Relaxed structures from a DFT study of a vacancy of Zn next to interstitial H in ZnO (P63mc)

They can include metastable forms, forms that only their symmetry keeps from distorting, and reference structures, such as a clean host or a free molecule. Many lattices were held, and may come from another functional. Learned potentials proposed many of the starting structures, and made any amorphous part.

A supercell with the defect (1 H, 36 O and 35 Zn atoms, charge -1), relaxed in r2SCAN:
72
Lattice="1.6177 -8.4059 -5.2115 -1.6177 8.4059 -5.2115 9.7063 0 -5.2115" pbc="T T T"
O 8.091 -0.936 -13.644
Zn 9.706 -1.862 -13.01
Zn 8.081 0.933 -13.025
O 4.888 0.911 -11.086
O 6.484 3.722 -11.055
O 8.104 -4.659 -11.045
O 6.501 -1.878 -11.043
O 9.736 -1.838 -11.028
O 8.136 0.93 -11.042
O 8.076 6.545 -11.024
Zn 3.264 1.863 -10.511
Zn 6.42 -3.799 -10.438
Zn 9.7 -3.724 -10.411
Zn 1.61 -0.932 -10.397
Zn 4.864 -0.948 -10.449
Zn 8.089 -0.939 -10.4
Zn 6.477 1.848 -10.438
Zn 4.849 4.65 -10.436
Zn 8.072 4.678 -10.404
O 6.472 -3.73 -8.451
O 4.85 -0.933 -8.474
O 3.258 1.88 -8.52
O 6.477 1.872 -8.466
O 1.612 4.668 -8.462
O 4.865 4.658 -8.464
O 8.098 -6.541 -8.444
O 3.216 -3.722 -8.439
O 9.701 -3.729 -8.432
O 1.616 -0.915 -8.407
O 8.083 -0.927 -8.424
O 0.009 1.874 -8.405
O 8.089 4.678 -8.425
Zn 6.429 -7.466 -7.898
Zn 4.848 -4.721 -7.902
Zn 1.671 0.973 -7.879
Zn 1.623 -4.668 -7.801
Zn 8.072 -4.677 -7.825
Zn 3.253 -1.863 -7.818
Zn 6.448 -1.87 -7.815
Zn 9.692 -1.866 -7.79
Zn 4.839 0.946 -7.788
Zn 8.064 0.94 -7.781
Zn 3.241 3.715 -7.786
Zn 6.464 3.725 -7.809
Zn 0.004 3.756 -7.806
Zn 1.626 6.526 -7.803
Zn 4.854 6.512 -7.805
O 4.859 -4.662 -5.877
O 4.905 0.872 -5.885
O 3.207 3.806 -5.883
O 3.208 -7.475 -5.796
O 1.614 -4.662 -5.823
O 3.245 -1.877 -5.839
O 6.483 -1.892 -5.84
O 1.666 0.965 -5.828
O 8.086 0.951 -5.81
O -0.014 3.753 -5.827
O 1.594 6.555 -5.829
H 2.468 1.43 -5.503
Zn 1.603 -6.526 -5.184
Zn 3.262 -3.75 -5.221
Zn 1.664 -0.963 -5.169
Zn 4.861 -0.904 -5.215
Zn 8.061 -0.918 -5.204
Zn -0.012 1.917 -5.17
Zn 6.383 1.863 -5.222
Zn 1.649 4.655 -5.212
O 4.862 -0.966 -3.23
O 1.605 -0.945 -3.212
O -0.018 1.864 -3.213
O 3.197 1.838 -3.133
Zn 1.621 0.938 -2.584

A supercell with the defect (1 H, 36 O and 35 Zn atoms, charge -1), relaxed in HSE06:
72
Lattice="1.6177 -8.4059 -5.2115 -1.6177 8.4059 -5.2115 9.7063 0 -5.2115" pbc="T T T"
O 8.09 -0.936 -13.644
Zn 9.704 -1.863 -13.013
Zn 8.082 0.933 -13.026
O 4.888 0.912 -11.077
O 6.483 3.724 -11.055
O 8.102 -4.659 -11.045
O 6.501 -1.872 -11.044
O 9.733 -1.841 -11.03
O 8.135 0.933 -11.042
O 8.075 6.543 -11.027
Zn 3.262 1.864 -10.511
Zn 6.423 -3.792 -10.439
Zn 9.699 -3.727 -10.413
Zn 1.608 -0.933 -10.401
Zn 4.863 -0.947 -10.447
Zn 8.089 -0.936 -10.404
Zn 6.477 1.85 -10.437
Zn 4.85 4.653 -10.435
Zn 8.073 4.678 -10.406
O 4.85 -0.937 -8.471
O 3.256 1.877 -8.515
O 6.48 1.873 -8.465
O 1.61 4.668 -8.46
O 4.867 4.66 -8.462
O 8.099 -6.541 -8.442
O 3.218 -3.724 -8.438
O 6.474 -3.73 -8.45
O 9.702 -3.73 -8.433
O 1.615 -0.919 -8.409
O 8.084 -0.928 -8.426
O 0.009 1.874 -8.408
O 8.09 4.677 -8.426
Zn 6.432 -7.467 -7.891
Zn 4.849 -4.718 -7.894
Zn 1.667 0.968 -7.887
Zn 1.624 -4.668 -7.802
Zn 8.073 -4.677 -7.825
Zn 3.252 -1.865 -7.819
Zn 6.451 -1.87 -7.816
Zn 9.693 -1.867 -7.794
Zn 4.841 0.944 -7.79
Zn 8.065 0.939 -7.784
Zn 3.242 3.715 -7.787
Zn 6.465 3.726 -7.81
Zn 0.005 3.754 -7.807
Zn 1.626 6.525 -7.803
Zn 4.852 6.514 -7.807
O 4.859 -4.66 -5.867
O 4.919 0.866 -5.889
O 3.209 3.824 -5.887
O 3.206 -7.476 -5.793
O 1.614 -4.661 -5.824
O 3.243 -1.876 -5.839
O 6.484 -1.892 -5.84
O 8.089 0.949 -5.812
O 1.658 0.96 -5.831
O -0.014 3.753 -5.827
O 1.593 6.558 -5.829
H 2.458 1.422 -5.514
Zn 1.603 -6.525 -5.189
Zn 3.26 -3.747 -5.219
Zn 1.661 -0.968 -5.17
Zn 4.861 -0.905 -5.216
Zn 8.062 -0.919 -5.206
Zn -0.013 1.919 -5.171
Zn 6.389 1.862 -5.222
Zn 1.649 4.658 -5.213
O 4.86 -0.965 -3.229
O 1.606 -0.945 -3.214
O -0.016 1.864 -3.213
O 3.2 1.839 -3.105
Zn 1.623 0.936 -2.584

A supercell with the defect (1 H, 36 O and 35 Zn atoms, charge -1), relaxed in PBEsol:
72
Lattice="1.6177 -8.4059 -5.2115 -1.6177 8.4059 -5.2115 9.7063 0 -5.2115" pbc="T T T"
O 8.089 -0.936 -13.646
Zn 9.704 -1.862 -13.012
Zn 8.08 0.934 -13.026
O 4.885 0.916 -11.083
O 6.484 3.723 -11.056
O 8.1 -4.66 -11.044
O 6.499 -1.874 -11.045
O 9.733 -1.84 -11.031
O 8.134 0.933 -11.043
O 8.077 6.545 -11.027
Zn 3.261 1.864 -10.499
Zn 6.418 -3.793 -10.439
Zn 9.699 -3.726 -10.413
Zn 1.61 -0.93 -10.398
Zn 4.864 -0.944 -10.447
Zn 8.089 -0.937 -10.403
Zn 6.476 1.85 -10.437
Zn 4.85 4.651 -10.434
Zn 8.074 4.678 -10.405
O 6.47 -3.732 -8.452
O 4.851 -0.934 -8.473
O 3.258 1.878 -8.51
O 6.477 1.872 -8.466
O 1.612 4.667 -8.461
O 4.864 4.659 -8.463
O 8.096 -6.541 -8.445
O 3.219 -3.724 -8.44
O 9.701 -3.731 -8.434
O 1.617 -0.918 -8.409
O 8.083 -0.928 -8.427
O 0.009 1.873 -8.408
O 8.089 4.676 -8.427
Zn 6.426 -7.464 -7.892
Zn 4.848 -4.724 -7.894
Zn 1.667 0.969 -7.874
Zn 1.623 -4.668 -7.801
Zn 8.072 -4.677 -7.825
Zn 3.254 -1.865 -7.817
Zn 6.451 -1.872 -7.816
Zn 9.694 -1.867 -7.793
Zn 4.843 0.942 -7.785
Zn 8.065 0.938 -7.783
Zn 3.242 3.716 -7.782
Zn 6.464 3.726 -7.808
Zn 0.005 3.754 -7.805
Zn 1.626 6.525 -7.802
Zn 4.852 6.514 -7.807
O 4.859 -4.663 -5.872
O 4.903 0.875 -5.882
O 3.207 3.804 -5.88
O 3.21 -7.473 -5.8
O 1.614 -4.661 -5.824
O 3.247 -1.875 -5.84
O 6.484 -1.893 -5.842
O 1.66 0.962 -5.826
O 8.087 0.95 -5.812
O -0.011 3.755 -5.828
O 1.595 6.558 -5.83
H 2.473 1.432 -5.493
Zn 1.604 -6.526 -5.186
Zn 3.261 -3.747 -5.219
Zn 1.662 -0.966 -5.17
Zn 4.864 -0.902 -5.215
Zn 8.063 -0.919 -5.206
Zn -0.013 1.918 -5.171
Zn 6.386 1.861 -5.222
Zn 1.652 4.66 -5.213
O 4.86 -0.963 -3.231
O 1.607 -0.944 -3.213
O -0.016 1.864 -3.213
O 3.198 1.839 -3.148
Zn 1.626 0.938 -2.586

A supercell with the defect (1 H, 36 O and 35 Zn atoms, charge -1), relaxed in RPBE:
72
Lattice="1.6177 -8.4059 -5.2115 -1.6177 8.4059 -5.2115 9.7063 0 -5.2115" pbc="T T T"
O 8.088 -0.938 -13.64
Zn 9.711 -1.857 -13.007
Zn 8.079 0.934 -13.021
O 4.884 0.915 -11.115
O 6.478 3.726 -11.051
O 8.102 -4.653 -11.047
O 6.495 -1.895 -11.038
O 9.747 -1.823 -11.023
O 8.146 0.931 -11.035
O 8.076 6.551 -11.017
Zn 4.866 -0.939 -10.453
Zn 3.265 1.861 -10.504
Zn 6.4 -3.819 -10.444
Zn 9.7 -3.714 -10.413
Zn 1.618 -0.931 -10.39
Zn 8.086 -0.944 -10.4
Zn 6.477 1.844 -10.444
Zn 4.834 4.652 -10.443
Zn 8.074 4.678 -10.402
O 6.467 -3.733 -8.454
O 4.852 -0.917 -8.474
O 3.266 1.882 -8.526
O 6.468 1.867 -8.467
O 1.624 4.659 -8.459
O 4.852 4.655 -8.465
O 8.096 -6.54 -8.444
O 3.214 -3.723 -8.442
O 9.702 -3.729 -8.431
O 1.622 -0.905 -8.398
O 8.08 -0.93 -8.421
O 0.017 1.864 -8.398
O 8.088 4.679 -8.421
Zn 6.406 -7.454 -7.925
Zn 4.843 -4.75 -7.933
Zn 1.622 -4.67 -7.795
Zn 8.071 -4.674 -7.823
Zn 3.26 -1.865 -7.819
Zn 6.444 -1.874 -7.819
Zn 9.695 -1.864 -7.786
Zn 8.061 0.939 -7.78
Zn 1.687 0.981 -7.845
Zn 4.836 0.951 -7.761
Zn 3.243 3.707 -7.759
Zn 6.46 3.726 -7.813
Zn 0.006 3.752 -7.81
Zn 1.627 6.52 -7.803
Zn 4.851 6.512 -7.807
O 4.858 -4.675 -5.91
O 3.21 -7.475 -5.809
O 1.613 -4.664 -5.815
O 3.252 -1.879 -5.839
O 6.468 -1.881 -5.839
O 4.808 0.928 -5.845
O 1.719 0.996 -5.8
O 8.064 0.958 -5.803
O 3.202 3.696 -5.843
O -0.014 3.754 -5.829
O 1.601 6.541 -5.824
H 2.523 1.464 -5.46
Zn 1.599 -6.533 -5.18
Zn 3.27 -3.754 -5.224
Zn 1.681 -0.94 -5.167
Zn 4.855 -0.877 -5.218
Zn 8.057 -0.917 -5.202
Zn 0.014 1.914 -5.169
Zn 6.356 1.866 -5.224
Zn 1.663 4.639 -5.218
O 3.185 1.828 -3.277
O 4.861 -0.965 -3.23
O 1.609 -0.946 -3.207
O -0.018 1.86 -3.206
Zn 1.638 0.944 -2.593
